Relaxed structures from a DFT study of an O vacancy near the interface of nitrided SiO2 on the polar faces of 4H-SiC

They can include metastable forms and reference structures, such as a clean host or a free molecule. Learned potentials proposed many of the starting structures, and made any amorphous part.

A periodic cell (C166H6N26O123Si244), relaxed in HSE06:
565
Lattice="10.6704 11.089 0 -11.524 11.089 0 -0.4669 -0.38 26.8402" pbc="T T T"
C -3.528 11.788 0.544
C 7.573 11.784 0.565
C 3.297 7.286 0.704
C 0.213 7.939 0.694
C -9.485 13.144 0.729
C 1.614 13.142 0.73
C 2.869 18.376 0.704
C -0.22 19.028 0.689
C -0.96 2.932 0.825
C -4.754 6.512 0.771
C -1.386 14.022 0.816
C -5.18 17.601 0.762
C 1.222 5.054 0.889
N -2.717 8.782 0.911
N 8.379 8.782 0.912
N -5.686 9.562 0.893
N 5.412 9.562 0.895
N -0.545 10.964 0.919
N -6.511 12.461 0.95
C 0.797 16.143 0.887
N -0.973 22.054 0.924
N -1.843 5.819 1.034
N -8.641 10.244 0.964
N 2.458 10.244 0.964
N 4.589 12.462 0.951
N -4.422 14.693 0.991
N 6.676 14.693 0.999
N -7.324 15.368 1
N 3.775 15.369 1
N -2.271 16.907 1.028
Si -6.065 7.851 1.306
Si 5.033 7.85 1.305
Si 1.999 8.545 1.348
Si -1.044 9.282 1.315
Si -3.988 10.005 1.271
Si 7.11 10.003 1.279
Si -1.788 12.218 1.322
Si 9.311 12.217 1.334
Si 1.569 19.634 1.345
Si -1.473 20.372 1.317
Si 0.773 3.327 1.446
Si 2.953 5.513 1.447
Si -3.045 7.073 1.425
Si -6.953 10.754 1.387
Si 4.146 10.754 1.388
Si -9.94 11.409 1.38
Si 1.158 11.407 1.38
Si -4.835 12.987 1.365
Si 6.263 12.987 1.372
Si -7.757 13.674 1.386
Si 3.342 13.673 1.387
Si 0.347 14.415 1.442
Si -2.742 15.22 1.45
Si 2.526 16.602 1.446
Si -3.472 18.16 1.421
Si -2.315 4.132 1.456
Si -0.155 6.245 1.488
Si -5.675 15.863 1.455
Si 5.422 15.862 1.46
Si -0.582 17.333 1.482
C -6.101 7.772 3.217
C 4.997 7.771 3.216
C 1.996 8.494 3.244
C -0.967 9.236 3.225
C -3.964 10.029 3.199
C 7.133 10.027 3.204
C -1.837 12.219 3.226
C 9.262 12.219 3.233
C 1.568 19.583 3.241
C -1.395 20.325 3.226
C 0.752 3.331 3.311
C -2.261 4.085 3.32
C 2.887 5.563 3.312
C -0.116 6.286 3.337
C -3.115 7.056 3.297
C -6.952 10.731 3.269
C 4.146 10.731 3.271
C -9.941 11.466 3.267
C 1.156 11.465 3.266
C -4.808 12.942 3.256
C 6.289 12.942 3.261
C -7.807 13.678 3.278
C 3.291 13.677 3.278
C 0.324 14.419 3.308
C -2.688 15.173 3.315
C -5.663 15.916 3.318
C 5.434 15.915 3.322
C 2.46 16.652 3.311
C -0.543 17.374 3.332
C -3.543 18.143 3.294
Si 0.304 1.603 3.9
Si 2.458 3.828 3.928
Si -0.545 4.559 3.938
Si -3.536 5.328 3.938
Si 4.587 6.061 3.92
Si 1.594 6.785 3.923
Si -1.405 7.537 3.92
Si -4.395 8.298 3.873
Si 6.702 8.296 3.875
Si -7.386 9.004 3.877
Si 3.712 9.003 3.879
Si 0.725 9.736 3.887
Si -2.256 10.485 3.857
Si 8.841 10.484 3.861
Si -5.244 11.228 3.892
Si 5.853 11.227 3.895
Si -8.233 11.957 3.907
Si 2.863 11.956 3.908
Si -0.124 12.691 3.897
Si -3.113 13.439 3.901
Si 7.984 13.44 3.906
Si -6.093 14.176 3.911
Si 5.004 14.176 3.914
Si 2.031 14.916 3.926
Si -0.973 15.647 3.934
Si -3.963 16.415 3.935
Si 4.16 17.151 3.92
Si 1.167 17.874 3.92
Si -1.832 18.625 3.917
Si 0.298 20.825 3.885
C 0.302 1.607 5.789
C 2.45 3.835 5.809
C -0.546 4.57 5.814
C -3.538 5.326 5.815
C 4.582 6.063 5.805
C 1.589 6.791 5.811
C -1.408 7.538 5.804
C -4.401 8.284 5.78
C 6.695 8.283 5.781
C -7.386 9.004 5.782
C 3.711 9.003 5.785
C 0.728 9.736 5.783
C -2.26 10.48 5.763
C 8.837 10.479 5.764
C -5.246 11.227 5.791
C 5.85 11.227 5.793
C -8.232 11.962 5.798
C 2.864 11.962 5.799
C -0.126 12.695 5.787
C -3.11 13.439 5.793
C 7.987 13.44 5.796
C -6.089 14.182 5.798
C 5.007 14.182 5.8
C 2.022 14.923 5.807
C -0.974 15.657 5.811
C -3.965 16.413 5.813
C 4.155 17.153 5.804
C 1.162 17.88 5.807
C -1.836 18.626 5.801
C 0.301 20.825 5.781
Si 0.738 3.336 6.417
Si -2.262 4.085 6.414
Si 2.878 5.564 6.423
Si -0.127 6.306 6.418
Si -3.117 7.052 6.426
Si -6.101 7.786 6.424
Si 4.995 7.784 6.426
Si 2.008 8.513 6.431
Si -0.979 9.259 6.419
Si -3.967 10 6.413
Si 7.129 9.999 6.413
Si -6.954 10.729 6.419
Si 4.142 10.729 6.42
Si -9.941 11.459 6.404
Si 1.155 11.459 6.405
Si -1.833 12.198 6.4
Si 9.264 12.198 6.401
Si -4.815 12.948 6.423
Si 6.281 12.949 6.424
Si -7.794 13.689 6.418
Si 3.302 13.689 6.418
Si 0.31 14.423 6.414
Si -2.69 15.172 6.412
Si -5.67 15.913 6.428
Si 5.427 15.913 6.428
Si 2.451 16.653 6.42
Si -0.554 17.393 6.414
Si -3.545 18.139 6.424
Si 1.582 19.602 6.427
Si -1.406 20.347 6.416
C -1.408 1.106 8.278
C 0.736 3.34 8.297
C -2.27 4.092 8.284
C -5.249 4.824 8.314
C 2.878 5.566 8.301
C -0.134 6.313 8.294
C -3.116 7.049 8.318
C -6.104 7.781 8.314
C 4.991 7.78 8.316
C -9.092 8.514 8.323
C 2.004 8.514 8.329
C -0.979 9.264 8.313
C -3.97 9.998 8.307
C 7.126 9.997 8.306
C -6.957 10.729 8.315
C 4.139 10.729 8.317
C -9.94 11.455 8.283
C 1.156 11.456 8.285
C -1.835 12.194 8.279
C -4.818 12.953 8.312
C 6.279 12.954 8.312
C -7.791 13.695 8.296
C 3.307 13.694 8.294
C 0.309 14.427 8.294
C -2.698 15.179 8.283
C -5.677 15.913 8.316
C 2.452 16.653 8.296
C -0.561 17.4 8.289
C -3.545 18.136 8.316
C -1.406 20.351 8.308
Si -1.005 2.841 8.868
Si -3.966 3.596 8.938
Si 1.163 5.1 8.894
Si -1.83 5.809 8.936
Si -4.825 6.55 8.945
Si 6.27 6.549 8.948
Si -2.686 8.777 8.945
Si 8.412 8.775 8.941
Si -11.641 10.986 8.936
Si -0.544 10.988 8.941
Si -3.538 11.721 8.94
Si 7.559 11.721 8.937
Si -6.527 12.458 8.942
Si 4.57 12.457 8.942
Si -9.489 13.17 8.889
Si 1.609 13.169 8.889
Si -1.432 13.928 8.868
Si -4.394 14.684 8.94
Si 3.718 15.418 8.949
Si 0.737 16.187 8.888
Si -2.257 16.896 8.932
Si -7.809 7.282 8.956
Si 3.286 7.283 8.963
Si 0.29 8.026 8.959
Si -5.676 9.499 8.95
Si 5.419 9.497 8.951
Si -8.667 10.238 8.956
Si 2.429 10.238 8.96
Si -7.381 15.419 8.953
Si -0.136 19.113 8.951
C -1.015 2.84 10.715
C -9.481 13.16 10.748
C 1.619 13.161 10.749
C -1.442 13.927 10.716
C 0.737 16.201 10.747
C -3.96 3.603 10.831
C 1.162 5.115 10.754
C -1.827 5.807 10.837
C -4.823 6.55 10.838
C -2.686 8.787 10.839
C 8.412 8.784 10.833
C -5.683 9.489 10.85
C -11.635 10.995 10.838
C -0.538 11 10.847
C -3.538 11.728 10.838
C 7.559 11.727 10.832
C -6.534 12.46 10.836
C 4.564 12.459 10.836
C -4.389 14.691 10.833
C -2.256 16.894 10.831
C -5.254 17.639 10.843
C -7.818 7.274 10.859
C 3.275 7.277 10.869
C 0.273 8.026 10.868
C 5.411 9.488 10.85
C -8.675 10.233 10.865
C 2.421 10.235 10.87
C -7.381 15.423 10.86
C 3.72 15.422 10.854
C -0.15 19.11 10.857
Si 0.729 3.341 11.143
Si 0.303 14.428 11.14
Si -1.39 1.149 11.434
Si -2.234 4.07 11.439
Si -3.109 7.054 11.437
Si -1.819 12.239 11.446
Si -4.828 12.967 11.445
Si 6.271 12.968 11.44
Si -2.661 15.158 11.436
Si -3.537 18.142 11.434
Si -5.233 4.828 11.477
Si 2.84 5.547 11.495
Si -0.125 6.284 11.494
Si -6.113 7.756 11.49
Si 4.981 7.757 11.499
Si -9.114 8.499 11.48
Si 1.979 8.503 11.493
Si -0.987 9.292 11.486
Si -3.98 10.007 11.464
Si 7.117 10.005 11.454
Si -6.958 10.731 11.462
Si 4.137 10.732 11.465
Si -9.938 11.487 11.501
Si 1.161 11.491 11.508
Si -7.823 13.695 11.461
Si 3.277 13.695 11.462
Si -5.664 15.916 11.481
Si 2.416 16.633 11.483
Si -0.551 17.369 11.482
Si -1.408 20.373 11.473
C 0.728 3.337 12.866
C 0.303 14.423 12.863
C -1.373 1.177 13.331
C -3.103 7.068 13.3
C 7.106 10.017 13.338
C -1.804 12.272 13.348
C -4.847 12.981 13.316
C 6.254 12.984 13.309
C -3.531 18.154 13.297
C -2.198 4.059 13.357
C -5.194 4.842 13.389
C 2.816 5.511 13.434
C -0.135 6.262 13.447
C -6.133 7.727 13.407
C 4.96 7.73 13.423
C -9.133 8.487 13.363
C 1.956 8.496 13.378
C -1 9.332 13.397
C -3.993 10.019 13.355
C -6.963 10.719 13.352
C 4.133 10.72 13.355
C -7.844 13.708 13.367
C 3.26 13.712 13.37
C -2.625 15.147 13.351
C -5.626 15.927 13.396
C 2.394 16.595 13.415
C -0.561 17.345 13.43
C -1.415 20.405 13.382
C -9.94 11.509 13.485
C 1.162 11.517 13.496
Si 0.353 1.847 13.887
Si -2.693 2.365 13.922
Si 2.204 3.743 13.883
Si -0.379 4.391 13.896
Si -3.438 5.342 13.922
Si -7.417 8.987 13.918
Si 3.673 8.993 13.936
Si 8.8 10.56 13.939
Si 5.826 11.261 13.943
Si -0.072 12.939 13.893
Si -3.125 13.461 13.931
Si 1.78 14.833 13.877
Si -0.804 15.478 13.889
Si -3.865 16.427 13.917
Si -6.552 5.969 14.046
Si -1.428 7.597 13.959
Si -4.405 8.27 13.969
Si 6.695 8.272 13.968
Si -2.311 10.576 13.978
Si -5.274 11.26 13.958
Si -8.199 11.982 13.993
Si 2.907 11.99 14.007
Si -6.113 14.223 13.991
Si 4.994 14.231 13.99
Si -1.851 18.675 13.95
Si 4.544 5.968 14.06
Si 1.558 6.746 14.088
Si -10.381 9.744 14.062
Si 0.703 9.758 14.073
Si 1.133 17.821 14.065
C 0.728 3.306 15.179
C 0.307 14.4 15.176
H -4.399 8.258 15.449
H 6.715 8.269 15.447
O -3.155 5.471 15.537
O -7.611 8.937 15.539
O -3.57 16.547 15.528
O -2.703 2.198 15.56
O 3.46 8.96 15.557
O 8.55 10.745 15.572
O -2.579 10.793 15.616
O -7.905 12.059 15.615
O 3.222 12.083 15.628
O -3.156 13.32 15.571
O 4.539 5.678 15.701
N -1.613 7.8 15.669
N -5.236 11.52 15.703
N 5.877 11.518 15.682
O 4.107 16.774 15.685
N -2.016 18.863 15.663
N 0.704 9.452 15.819
N -6.176 14.196 15.753
N 4.956 14.221 15.754
N 1.2 17.871 15.839
N 0.317 20.504 15.804
N 1.614 6.823 15.868
Si -3.633 11.905 16.238
Si 7.499 11.852 16.183
H 0.711 3.277 16.267
Si -8.963 8.417 16.266
Si 2.099 8.469 16.293
Si -6.496 12.558 16.283
Si 4.641 12.58 16.286
H 0.293 14.373 16.263
Si -2.129 6.345 16.432
Si -2.529 17.404 16.42
O -0.757 5.47 16.696
Si -0.652 8.801 16.706
Si -6.532 15.583 16.738
Si 4.589 15.617 16.738
O -1.16 16.525 16.679
Si -1.033 19.853 16.689
Si 0.587 6.286 17.177
Si 0.189 17.333 17.161
O -5.008 5.267 17.717
O 0.004 7.709 17.724
O -5.413 16.247 17.716
O -3.292 17.832 17.746
O -0.394 18.755 17.711
O -2.887 6.808 17.75
O -8.496 8.36 17.788
O 2.535 8.498 17.824
O -1.377 9.706 17.843
O 7.497 11.955 17.763
O -3.698 12.121 17.821
O -7.633 15.021 17.837
O -1.717 20.776 17.818
O -6.685 12.596 17.894
O 4.506 12.624 17.902
O 3.523 15.032 17.854
Si -4.238 6.427 18.536
Si -4.644 17.424 18.514
O 1.139 5.679 18.598
O 0.736 16.731 18.587
O 5.97 7.667 18.657
O -5.114 7.783 18.715
O -0.038 11.703 18.736
Si -7.64 13.645 18.703
O -9.138 13.058 18.816
Si 3.605 13.683 18.761
O 0.121 0.701 18.896
O 2.128 13.081 18.97
O 5.933 10.345 19.242
O -9.186 10.398 19.206
Si 9.951 10.439 19.234
Si -1.066 10.533 19.192
Si 7.151 11.425 19.238
Si -8.666 8.868 19.293
Si 2.459 8.853 19.38
O -4.983 10.449 19.429
Si -3.888 11.687 19.383
O 2.145 10.432 19.496
Si -9.897 11.825 19.496
Si 1.34 11.834 19.573
Si 5.519 8.829 19.692
O 8.465 10.667 19.743
Si -5.571 8.953 19.752
O -2.435 11.101 19.765
O -3.672 5.859 19.936
O -7.178 8.948 19.91
O -4.085 16.897 19.928
Si 0.661 6.382 20.021
O 3.943 8.681 19.976
Si 0.257 17.444 20.007
O -0.972 6.204 20.114
O 1.399 7.845 20.091
O 7.003 12.755 20.136
O -1.377 17.208 20.112
O 1.004 18.916 20.058
O -7.11 13.741 20.216
O 4.225 13.862 20.232
O -0.398 9.862 20.547
O -2.641 14.813 20.571
O -0.84 20.911 20.583
Si -2.309 5.494 20.73
Si -2.719 16.452 20.678
O -2.197 3.863 20.785
Si -3.636 13.578 21.021
O 6.25 8.504 21.078
O -10.054 11.927 21.118
O 0.947 12.012 21.148
O -5.014 8.471 21.183
Si -3.167 2.67 21.313
O 1.177 5.66 21.381
O 0.783 16.759 21.384
O -4.995 14.333 21.532
Si -6.436 13.618 21.672
Si -10.865 10.69 21.817
Si 0.195 10.723 21.816
Si 4.726 13.66 21.751
O 6.142 14.432 21.893
O -3.42 10.3 22.095
O -6.072 12.105 22.142
O -2.517 6.035 22.229
O 7.704 10.373 22.193
O 5.045 12.119 22.165
O -2.939 16.897 22.215
O -2.966 12.84 22.323
O -2.428 1.821 22.482
Si -4.483 9.17 22.515
Si 6.687 9.162 22.463
O -0.512 0.11 22.782
O -9.819 9.92 22.789
O 1.263 9.96 22.77
O -1 11.175 22.779
O -7.432 14.189 22.788
O 3.595 14.165 22.769
Si -2.577 11.388 22.927
Si 1.311 5.744 22.983
Si 8.594 11.42 23.018
Si 0.888 16.856 22.988
O 7.42 8.013 23.274
O 5.428 9.769 23.272
O 2.361 6.874 23.449
O -3.76 8.083 23.41
O -5.682 9.837 23.36
Si -3.764 17.545 23.427
O 1.881 4.322 23.462
Si -3.352 6.542 23.491
Si 4.914 11.272 23.539
O 1.439 15.438 23.5
O 1.934 17.991 23.454
Si -6.218 11.334 23.564
O -4.68 5.645 23.704
O -5.131 16.713 23.677
O -0.491 17.19 23.75
O -0.06 6.068 23.764
O 3.354 11.241 23.871
O -7.782 11.292 23.868
Si 3.218 3.64 24.027
Si 2.777 14.731 24.029
Si 2.051 10.347 24.139
Si -9.049 10.351 24.154
O -2.971 11.111 24.492
O 8.243 11.111 24.585
O -6.497 7.296 24.68
O 4.597 7.3 24.668
O 4.184 4.679 24.798
Si -5.796 5.842 24.843
Si 5.299 5.845 24.834
O -2.432 6.515 24.799
Si -8.091 7.512 24.792
Si 2.999 7.499 24.785
O 5.75 11.922 24.785
O -5.402 12.03 24.798
O 3.772 15.757 24.782
O -2.874 17.558 24.759
O -8.52 9.045 24.916
O 2.539 9.022 24.897
Si -0.951 6.031 25.113
O -9.993 11.218 25.129
O 1.123 11.22 25.124
O -8.868 13.617 25.058
O 2.232 13.618 25.067
Si -1.382 17.121 25.097
O -0.038 2.157 25.235
O -0.458 13.234 25.232
O -3.216 13.45 25.343
O -2.811 2.358 25.372
O -1.107 4.458 25.502
Si 7.203 11.942 25.527
Si -3.924 11.969 25.496
O -1.504 15.547 25.493
Si 1.441 1.648 25.689
Si 1.021 12.733 25.691
Si -1.349 2.9 25.849
Si -1.763 13.99 25.84
O 2.56 6.707 26.139
O -0.287 7.129 26.143
O 2.127 17.804 26.139
O -0.74 18.228 26.134
O -4.989 5.863 26.233
O -5.412 16.961 26.221
H 0.796 4.68 26.64
H 0.371 15.769 26.638
